Relaxed structures: Cmcm ScGe2(021) on R-3m PdCoO2(0001)

2 cells of ScGe2(021) on 9 of PdCoO2(0001), with [100] along [41-50]; the film is strained by −0.2% and −4.4% in the plane and +1.5% along its normal. The learned potential PET-MAD placed the film on the substrate, for up to three pairs of terminations. DFT then relaxed up to 6 Å on each side of the interface, with the rest of the substrate held and the rest of the film rigid, and the same atoms of each slab alone.

The interface (18 Co, 32 Ge, 36 O, 18 Pd and 16 Sc atoms), relaxed in r2SCAN+rVV10:
120
Lattice="-1.4085 7.3188 0 -8.4511 0 0 0 0 38.4" pbc="T T F"
O -7.042 0.821 7.153
O -4.225 0.821 7.153
O -1.407 0.821 7.153
O -8.45 3.26 7.153
O -5.633 3.26 7.153
O -2.816 3.26 7.153
O -7.042 5.7 7.153
O -4.225 5.7 7.153
O -1.407 5.7 7.153
Co -8.451 1.634 8.019
Co -5.634 1.634 8.019
Co -2.817 1.634 8.019
Co -7.043 4.073 8.019
Co -4.226 4.073 8.019
Co -1.409 4.073 8.019
Co -8.451 6.513 8.019
Co -5.634 6.513 8.019
Co -2.817 6.513 8.019
O -8.45 0.007 9.006
O -5.633 0.007 9.006
O -2.816 0.007 9.006
O -7.041 2.447 9.006
O -4.224 2.447 9.006
O -1.407 2.447 9.006
O -8.45 4.886 9.006
O -5.633 4.886 9.006
O -2.816 4.886 9.006
Pd -8.448 0.003 10.969
Pd -5.631 0.003 10.969
Pd -2.814 0.003 10.969
Pd -7.04 2.442 10.969
Pd -4.223 2.442 10.969
Pd -1.406 2.442 10.969
Pd -8.448 4.882 10.969
Pd -5.631 4.882 10.969
Pd -2.814 4.882 10.969
O -8.443 4.89 12.949
O -8.446 0.012 12.969
O -5.632 0.004 12.965
O -2.808 0.001 12.967
O -7.023 2.435 12.959
O -4.229 2.445 12.963
O -1.408 2.43 12.953
O -5.624 4.885 12.964
O -2.815 4.889 12.96
Co -7.035 0.818 13.936
Co -4.227 0.816 13.922
Co -1.398 0.816 13.935
Co -8.44 3.25 13.89
Co -5.628 3.257 13.929
Co -2.816 3.259 13.907
Co -7.038 5.7 13.92
Co -4.218 5.695 13.935
Co -1.399 5.702 13.914
O -2.83 1.645 14.849
O -1.382 4.062 14.823
O -8.431 1.639 14.892
O -5.632 1.633 14.9
O -7.055 4.076 14.855
O -4.223 4.071 14.908
O -8.452 6.5 14.89
O -5.622 6.508 14.886
O -2.804 6.499 14.909
Pd -2.87 1.73 16.915
Pd -7.096 3.986 16.939
Pd -1.288 4.026 16.88
Pd -5.565 6.531 17.023
Pd -8.494 1.539 17.073
Pd -5.597 1.656 17.097
Pd -4.325 4.079 17.1
Pd -2.744 6.393 17.076
Pd -8.319 6.541 17.052
Ge -1.739 0.828 18.675
Ge -2.568 4.49 18.686
Ge -5.984 3.59 18.922
Ge -6.84 7.282 18.855
Sc -8.689 3.105 19.446
Sc -9.427 6.717 19.553
Sc -3.826 2.236 19.852
Sc -4.531 5.949 19.887
Ge -6.537 1.651 20.639
Ge -7.215 5.298 20.62
Ge -1.32 0.945 21.068
Ge -2.014 4.568 21.055
Ge -3.648 0.402 21.934
Ge -4.356 4.055 21.915
Ge -7.665 3.331 22.333
Ge -8.368 6.962 22.36
Sc -2.661 6.353 23.035
Sc -1.958 2.697 23.053
Sc -5.441 1.913 23.344
Sc -6.135 5.571 23.346
Ge -8.208 1.281 24.047
Ge -8.912 4.941 24.047
Ge -3.072 0.536 24.426
Ge -3.776 4.195 24.426
Ge -5.331 0.018 25.39
Ge -6.035 3.677 25.39
Ge -0.906 2.941 25.765
Ge -1.611 6.6 25.765
Sc -3.624 2.32 26.426
Sc -4.329 5.98 26.426
Sc -7.128 1.529 26.77
Sc -7.832 5.188 26.77
Ge -1.393 0.922 27.458
Ge -2.097 4.581 27.458
Ge -4.615 0.195 27.893
Ge -5.319 3.854 27.893
Ge -7.574 3.338 28.851
Ge -8.278 6.997 28.851
Ge -2.619 2.564 29.248
Ge -3.324 6.223 29.248
Sc -5.345 1.927 29.969
Sc -6.049 5.587 29.969
Sc -0.362 1.156 30.203
Sc -1.066 4.815 30.203
Ge -3.013 0.575 30.846
Ge -3.717 4.235 30.846
Ge -7.411 3.362 31.316
Ge -8.115 7.021 31.316

The strained slab of Cmcm ScGe2(021) alone (32 Ge and 16 Sc atoms), relaxed in r2SCAN+rVV10:
48
Lattice="-1.4085 7.3188 0 -8.4511 0 0 0 0 25.92" pbc="T T F"
Ge -1.677 0.863 6.569
Ge -2.381 4.522 6.569
Ge -5.279 0.027 7.077
Ge -5.983 3.687 7.077
Sc -8.735 3.063 7.585
Sc -9.439 6.723 7.584
Sc -3.701 2.305 7.921
Sc -4.405 5.965 7.921
Ge -6.525 1.666 8.509
Ge -7.229 5.325 8.509
Ge -1.443 0.903 9.015
Ge -2.148 4.562 9.015
Ge -3.72 0.389 9.966
Ge -4.424 4.049 9.965
Ge -7.639 3.34 10.356
Ge -8.343 6.999 10.356
Sc -1.925 2.705 11.07
Sc -2.629 6.365 11.07
Sc -5.422 1.924 11.444
Sc -6.127 5.584 11.444
Ge -8.166 1.302 12.102
Ge -8.87 4.962 12.102
Ge -3.03 0.556 12.482
Ge -3.734 4.216 12.482
Ge -5.288 0.038 13.446
Ge -5.993 3.698 13.446
Ge -0.864 2.962 13.82
Ge -1.568 6.621 13.82
Sc -3.582 2.341 14.481
Sc -4.286 6 14.481
Sc -7.085 1.549 14.825
Sc -7.789 5.209 14.825
Ge -1.35 0.943 15.514
Ge -2.054 4.602 15.514
Ge -4.573 0.216 15.948
Ge -5.277 3.875 15.948
Ge -7.531 3.358 16.906
Ge -8.236 7.018 16.906
Ge -2.577 2.585 17.303
Ge -3.281 6.244 17.303
Sc -5.302 1.948 18.024
Sc -6.006 5.608 18.024
Sc -0.319 1.177 18.258
Sc -1.024 4.836 18.258
Ge -2.971 0.596 18.901
Ge -3.675 4.255 18.901
Ge -7.368 3.383 19.372
Ge -8.072 7.042 19.372
